Relaxed structures: amorphous Si77La23 oxide

A learned potential made each cell by melting and quenching, and DFT then relaxed it at 0 K.

A cell of the glass, with its volume free (La8O66Si27), relaxed in r2SCAN+rVV10:
101
Lattice="11.172 0 0 0 11.172 0 0 0 11.172" pbc="T T T"
O 9.006 9.496 0.256
Si 2.681 1.558 0.446
O 7.053 1.144 1.186
O 4.024 1.27 1.241
O 1.4 1.748 1.432
Si 10.897 1.614 1.511
Si 2.025 6.586 1.512
Si 4.68 7.933 1.455
La 9.766 5.042 1.561
O 4.958 9.544 1.679
O 7.708 7.882 1.758
Si 8.625 9.199 1.798
O 3.149 7.676 1.868
O 10.301 3.026 1.996
O 2.155 5.032 1.991
O 0.608 7.139 2.106
O 5.47 6.871 2.387
O 10.652 0.439 2.571
O 7.73 5.366 2.585
O 7.946 10.39 2.64
Si 7.097 0.641 2.673
O 9.925 8.87 2.69
Si 7.034 6.77 2.76
Si 4.645 10.26 3.157
O 5.645 0.366 3.333
Si 10.846 7.678 3.327
O 3.143 10.612 3.485
Si 2.271 4.623 3.582
O 7.937 1.469 3.822
O 10.03 6.38 3.766
La 2.367 1.447 4.012
O 3.43 3.574 3.952
O 0.858 3.912 4.048
O 2.442 6.124 4.192
O 5.243 9.132 4.166
O 7.197 7.384 4.312
O 0.3 8.593 4.546
O 9.369 3.489 4.587
La 9.831 10.91 4.583
Si 7.994 2.664 4.941
Si 6.549 8.751 4.992
O 0.119 1.682 5.116
Si 10.947 3.274 5.141
O 6.828 3.707 5.129
O 7.626 9.89 5.332
La 8.631 5.721 5.799
Si 2.395 6.309 5.808
O 3.53 1.549 6.136
Si 11.16 8.048 6.101
O 0.89 6.733 6.195
O 3.523 7.398 6.209
La 4.712 3.765 6.314
O 9.586 7.853 6.25
O 8.229 1.859 6.365
O 2.642 4.868 6.437
O 10.837 4.151 6.477
O 5.996 8.37 6.503
O 5.714 5.829 6.591
Si 4.937 7.167 6.97
O 0.536 9.236 7.062
O 9.692 10.874 7.113
Si 3.029 1.346 7.666
La 7.591 9.835 7.76
Si 8.104 1.993 7.994
O 1.784 2.255 8.042
Si 10.727 10.09 8.036
O 8.666 5.889 8.069
O 2.904 10.934 8.07
O 7.174 3.337 8.341
La 1.058 4.458 8.393
O 4.644 7.434 8.537
O 7.298 0.758 8.657
O 4.317 1.868 8.668
O 9.552 2.21 8.705
O 3.817 4.464 8.694
O 0.898 6.796 8.788
O 9.681 9.124 8.941
O 0.501 10.77 9.135
O 7.106 7.759 9.257
Si 8.068 6.431 9.413
Si 2.083 10.481 9.394
O 5.66 9.753 9.523
Si 4.08 3.233 9.618
Si 5.532 8.16 9.658
O 2.395 8.922 9.732
Si 7.013 3.763 9.931
Si 1.406 7.635 10.011
O 7.128 5.35 10.19
Si 9.774 2.678 10.264
O 5.555 3.211 10.424
O 10.659 4.01 10.386
Si 9.833 8.492 10.443
O 9.199 6.976 10.501
O 2.539 0.254 10.626
O 2.893 2.902 10.688
La 5.592 0.561 10.776
O 8.227 3.081 10.767
O 0.191 8.396 10.852
O 10.329 1.421 11.149
O 1.995 6.544 11.077
O 5.065 7.626 11.095

A cell of the glass, with its volume free (La8O66Si27), relaxed in r2SCAN+rVV10:
101
Lattice="11.4195 0 0 0 11.4195 0 0 0 11.4195" pbc="T T T"
Si 1.016 4.421 0.218
O 0.031 7.88 0.243
O 4.239 8.602 0.229
O 1.866 9.525 0.246
O 6.263 6.689 0.303
Si 2.697 8.123 0.272
O 6.68 9.271 0.414
Si 10.81 0.243 0.477
O 0.557 2.893 0.546
O 10.501 10.061 0.73
O 3.73 2.505 0.81
Si 5.66 8.079 0.787
O 9.516 6.656 1.347
Si 7.272 2.527 1.424
O 6.659 3.995 1.413
O 1.692 4.929 1.586
O 4.385 5.391 1.565
O 2.419 7.392 1.658
O 11.279 0.867 1.899
O 8.788 2.505 1.999
Si 0.475 2.366 2.085
La 7.487 6.086 2.282
O 6.523 1.469 2.398
Si 3.484 2.314 2.389
O 5.499 8 2.449
Si 1.861 6.19 2.612
O 1.912 2.219 2.764
O 4.04 0.848 2.876
La 10.645 8.337 2.888
O 10.997 3.378 2.957
Si 4.379 5 3.099
O 5.856 10.425 3.118
Si 5.571 0.573 3.325
Si 9.434 3.186 3.309
O 4.203 3.401 3.347
O 0.493 6.58 3.295
O 8.592 4.494 3.717
O 3.061 5.806 3.703
Si 5.219 9.062 3.669
O 8.408 7.689 3.896
O 1.003 9.366 3.899
O 5.625 5.478 4.027
O 3.711 9.183 4.252
O 9.382 2.203 4.616
O 5.825 0.861 4.904
O 6.066 8.469 4.943
Si 2.161 9.249 4.989
Si 7.643 7.906 5.314
O 2.266 7.688 5.625
La 7.371 4.266 5.741
O 0.328 2.817 5.751
O 1.343 5.25 5.888
La 4.589 6.674 5.919
Si 10.162 2.57 6.026
O 7.144 6.509 6.056
O 1.985 10.244 6.249
O 2.927 3.058 6.272
O 8.4 8.834 6.336
Si 1.441 3.746 6.447
Si 5.925 0.559 6.499
Si 1.359 6.723 6.609
O 9.333 3.751 6.704
O 5.12 4.497 6.678
O 7.502 0.437 6.86
O 10.132 1.193 6.887
O 11.399 7.352 7.008
O 5.07 10.698 7.016
O 5.309 1.938 7.14
Si 4.292 3.211 7.17
Si 8.887 0.521 7.732
O 2.492 6.415 7.79
O 4.06 8.355 8.045
O 1.19 3.777 8.055
La 0.928 11.086 8.125
La 9.661 8.268 8.214
O 9.645 10.651 8.273
Si 4.504 9.923 8.363
O 3.796 3.377 8.729
O 8.492 1.61 8.909
Si 3.438 7.069 8.956
O 3.242 10.668 9.031
Si 2.205 3.218 9.187
O 4.627 6.094 9.317
O 5.795 9.762 9.338
O 1.94 1.666 9.415
O 0.194 9.255 9.448
O 9.447 6.988 10.073
O 2.501 7.38 10.257
Si 8.297 1.152 10.44
O 7.741 11.072 10.433
O 2.153 4.243 10.466
Si 6.3 10.42 10.746
O 0.552 11.332 10.806
La 5.014 4.584 11.056
Si 0.287 9.446 11.057
La 3.044 0.39 11.165
O 9.691 1.151 11.229
O 11.209 5.316 11.155
O 5.221 0.043 11.267
O 7.292 2.133 11.253
Si 10.327 6.694 11.357

A cell of the glass, with its volume free (La8O66Si27), relaxed in r2SCAN+rVV10:
101
Lattice="11.3527 0 0 0 11.3527 0 0 0 11.3527" pbc="T T T"
O 4.486 3.114 0.024
O 2.123 2.071 0.063
O 11 9.466 0.387
O 6.496 7.228 0.502
La 7.516 0.545 0.585
Si 9.138 3.968 0.606
O 8.531 5.489 0.56
Si 5.666 8.692 0.736
O 6.649 9.887 0.973
Si 3.284 2.672 1.074
O 7.787 3.149 1.088
La 4.183 5.824 1.103
Si 10.046 8.349 1.059
O 2.091 6.428 1.317
O 2.056 11.129 1.294
O 10.314 3.615 1.6
O 10.906 7.105 1.619
O 4.599 8.249 1.841
O 3.77 1.48 2.036
O 2.94 3.94 1.979
O 6.358 1.511 2.277
Si 0.99 6.867 2.335
O 9.198 8.963 2.278
O 9.231 0.247 2.366
Si 7.027 2.912 2.581
Si 2.618 0.498 2.694
O 5.961 4.164 2.918
O 1.463 8.287 3.072
Si 9.446 10.258 3.233
O 1.539 1.563 3.341
La 10.389 2.103 3.394
O 4.352 6.13 3.359
O 0.735 5.847 3.668
O 11.056 10.282 3.68
O 3.257 10.784 3.669
O 8.119 2.876 3.761
Si 5.614 5.362 4.006
La 3.871 8.649 4.043
O 6.909 6.3 4.262
Si 0.583 9.046 4.271
La 2.296 3.604 4.365
O 9.515 5.695 4.39
O 8.563 10.138 4.597
O 10.846 7.924 4.694
Si 10.927 6.318 4.779
Si 8.158 5.984 5.315
O 0.03 3.152 5.359
O 4.967 4.847 5.443
O 1.633 9.353 5.427
O 9.502 1.027 5.466
O 4.439 7.461 5.943
O 7.817 4.618 6.043
Si 9.042 10.916 5.983
La 7.593 2.433 6.11
O 2.991 2.717 6.225
O 0.101 5.99 6.29
O 8.477 7.191 6.318
O 5.473 1.77 6.423
Si 4.686 6.037 6.577
O 10.125 10.02 6.779
Si 11.271 2.664 6.912
O 7.76 11.234 6.998
Si 4.084 2.001 7.138
O 0.46 1.235 7.274
O 3.376 5.507 7.416
La 1.071 10.523 7.375
O 5.936 6.003 7.623
O 3.393 0.576 7.715
O 9.752 2.876 7.675
O 0.737 3.843 7.749
Si 0.174 5.339 7.765
La 9.308 8.143 8.158
O 10.047 5.356 8.485
O 4.424 2.751 8.603
O 7.654 4.078 8.603
O 5.649 10.924 8.621
Si 7.298 10.976 8.594
O 1.171 6.219 8.687
O 3.314 9.593 8.701
Si 9.261 3.922 8.834
Si 6.673 5.345 8.864
Si 2.728 5.825 8.856
Si 4.104 11.046 8.887
O 7.845 9.526 9.004
O 0.079 9.051 9.091
O 7.721 0.802 9.591
O 7.601 6.475 9.6
O 3.503 7.039 9.581
Si 4.351 3.699 9.866
O 2.972 4.582 9.878
O 5.55 4.825 9.924
Si 3.404 8.588 10
O 1.066 11.153 10.238
O 3.652 0.205 10.38
O 9.493 3.562 10.39
Si 0.66 9.563 10.489
O 4.798 8.899 10.711
O 2.064 8.812 10.869
Si 2.229 0.463 11.184
Si 7.895 6.759 11.191
O 9.052 7.891 11.201
